Relaxed structures: F-43m ZnTe(100) on Fm-3m PbSe(100)

2 cells of ZnTe(100) on 2 of PbSe(100), with [001] along [001]; the film is strained by +1.0% and +1.0% in the plane and −1.1% along its normal. The learned potential PET-MAD placed the film on the substrate, for up to three pairs of terminations. DFT then relaxed up to 6 Å on each side of the interface, with the rest of the substrate held and the rest of the film rigid, and the same atoms of each slab alone.

The interface (16 Pb, 16 Se, 12 Te and 12 Zn atoms), relaxed in r2SCAN+rVV10:
56
Lattice="4.3452 4.3452 0 -4.3452 4.3452 0 0 0 53.76" pbc="T T F"
Se -0.003 4.338 6.933
Se -0.002 8.683 6.933
Pb 2.168 2.171 6.954
Pb 2.168 6.516 6.954
Se 2.168 2.169 9.838
Pb -0.003 4.345 9.831
Pb 4.342 4.345 9.831
Se 2.168 6.514 9.838
Se 0 0 13.04
Pb -2.173 2.173 13.04
Pb 2.173 2.173 13.04
Se 0 4.345 13.04
Pb 0 0 16.113
Se -2.173 2.173 16.113
Se 2.173 2.173 16.113
Pb 0 4.345 16.113
Se 0 0 19.185
Pb -2.173 2.173 19.185
Pb 2.173 2.173 19.185
Se 0 4.345 19.185
Pb 0 0 22.258
Se -2.173 2.173 22.258
Se 2.173 2.173 22.258
Pb 0 4.345 22.258
Pb -2.14 2.173 25.259
Se 4.316 4.324 25.346
Se -0.032 4.366 25.346
Pb 2.11 2.172 25.435
Se 2.093 2.173 28.374
Pb -0.056 4.47 28.371
Pb -0.056 8.565 28.371
Se -2.08 2.172 28.553
Zn -1.006 2.171 30.791
Te 3.824 4.167 31.638
Te -0.522 4.521 31.639
Zn 1.628 4.308 33.153
Zn -2.718 4.377 33.154
Te 1.663 6.515 34.648
Te 1.651 2.171 34.683
Zn -0.515 2.17 36.163
Zn -0.515 6.515 36.163
Te -0.515 4.342 37.667
Te 3.83 4.342 37.667
Zn -2.688 4.342 39.172
Zn 1.657 4.342 39.172
Te 1.657 2.17 40.676
Te 1.657 6.515 40.676
Zn -0.515 2.17 42.18
Zn -0.515 6.515 42.18
Te 3.828 4.33 43.688
Te -0.519 4.355 43.686
Zn -2.69 4.341 45.213
Zn 1.654 4.344 45.211
Te 1.383 2.172 46.788
Zn -0.525 6.52 46.835
Te 1.916 6.515 46.794

The strained slab of F-43m ZnTe(100) alone (12 Te and 12 Zn atoms), relaxed in r2SCAN+rVV10:
24
Lattice="4.3452 4.3452 0 -4.3452 4.3452 0 0 0 28.8" pbc="T T F"
Zn -0.516 2.172 6.74
Te 3.835 4.079 6.785
Te -0.513 4.611 6.786
Zn -2.684 4.343 8.361
Zn 1.661 4.34 8.359
Te 1.645 2.17 9.887
Te 1.671 6.514 9.886
Zn -0.515 2.168 11.388
Zn -0.515 6.513 11.388
Te -0.515 4.34 12.892
Te 3.83 4.34 12.892
Zn -2.687 4.34 14.397
Zn 1.658 4.34 14.397
Te 1.658 2.168 15.901
Te 1.658 6.513 15.901
Zn -0.515 2.168 17.406
Zn -0.515 6.513 17.406
Te 3.829 4.327 18.913
Te -0.518 4.353 18.911
Zn -2.689 4.339 20.438
Zn 1.655 4.342 20.436
Te 1.384 2.17 22.013
Te 1.916 6.513 22.019
Zn -0.524 6.518 22.061

The interface (16 Pb, 16 Se, 12 Te and 12 Zn atoms), relaxed in r2SCAN+rVV10:
56
Lattice="4.3452 4.3452 0 -4.3452 4.3452 0 0 0 57.6" pbc="T T F"
Pb 2.168 2.171 7.302
Se -0.003 4.338 7.281
Pb 2.168 6.516 7.302
Se -0.002 8.683 7.281
Se 2.168 2.169 10.186
Pb -0.003 4.345 10.179
Pb 4.342 4.345 10.179
Se 2.168 6.514 10.186
Se 0 0 13.388
Pb -2.173 2.173 13.388
Pb 2.173 2.173 13.388
Se 0 4.345 13.388
Pb 0 0 16.46
Se -2.173 2.173 16.46
Se 2.173 2.173 16.46
Pb 0 4.345 16.46
Se 0 0 19.533
Pb -2.173 2.173 19.533
Pb 2.173 2.173 19.533
Se 0 4.345 19.533
Pb 0 0 22.605
Se -2.173 2.173 22.605
Se 2.173 2.173 22.605
Pb 0 4.345 22.605
Se -0.001 0.002 25.744
Pb -2.171 2.191 25.772
Pb 2.168 2.191 25.774
Se -0.001 4.375 25.771
Pb -0.003 0.047 28.68
Se -2.146 2.193 28.709
Se 2.145 2.194 28.712
Pb -0.004 4.389 28.689
Te 0.016 6.749 31.684
Zn -1.581 6.888 33.603
Zn 1.614 6.887 33.602
Te -2.163 4.706 34.986
Te 2.196 4.707 34.987
Zn 0.017 0.368 36.515
Zn 0.016 4.673 36.506
Te 0.017 2.521 38.009
Te 0.017 6.867 38.009
Zn -2.155 2.521 39.514
Zn 2.19 2.521 39.514
Te -2.155 4.694 41.018
Te 2.19 4.694 41.018
Zn 0.017 0.349 42.522
Zn 0.017 4.694 42.522
Te 0.017 2.521 44.027
Te 0.017 6.867 44.027
Zn -2.177 2.524 45.521
Zn 2.214 2.522 45.524
Te -2.158 4.693 47.048
Te 2.187 4.697 47.044
Zn 0.013 0.929 48.413
Zn 0.017 4.096 48.42
Te 0.008 2.508 50.336

The strained slab of F-43m ZnTe(100) alone (12 Te and 12 Zn atoms), relaxed in r2SCAN+rVV10:
24
Lattice="4.3452 4.3452 0 -4.3452 4.3452 0 0 0 32" pbc="T T F"
Te 0.022 6.885 6.67
Zn -1.562 6.899 8.585
Zn 1.605 6.9 8.586
Te -2.154 4.726 9.972
Te 2.193 4.725 9.971
Zn 0.019 0.397 11.493
Zn 0.02 4.698 11.491
Te 0.018 2.548 12.992
Te 0.018 6.893 12.992
Zn -2.154 2.548 14.496
Zn 2.191 2.548 14.496
Te -2.154 4.72 16.001
Te 2.191 4.72 16.001
Zn 0.018 0.375 17.505
Zn 0.018 4.72 17.505
Te 0.018 2.548 19.01
Te 0.018 6.893 19.01
Zn 2.215 2.548 20.506
Zn -2.177 2.55 20.504
Te -2.157 4.72 22.03
Te 2.188 4.723 22.027
Zn 0.014 0.956 23.396
Zn 0.018 4.122 23.403
Te 0.009 2.534 25.319
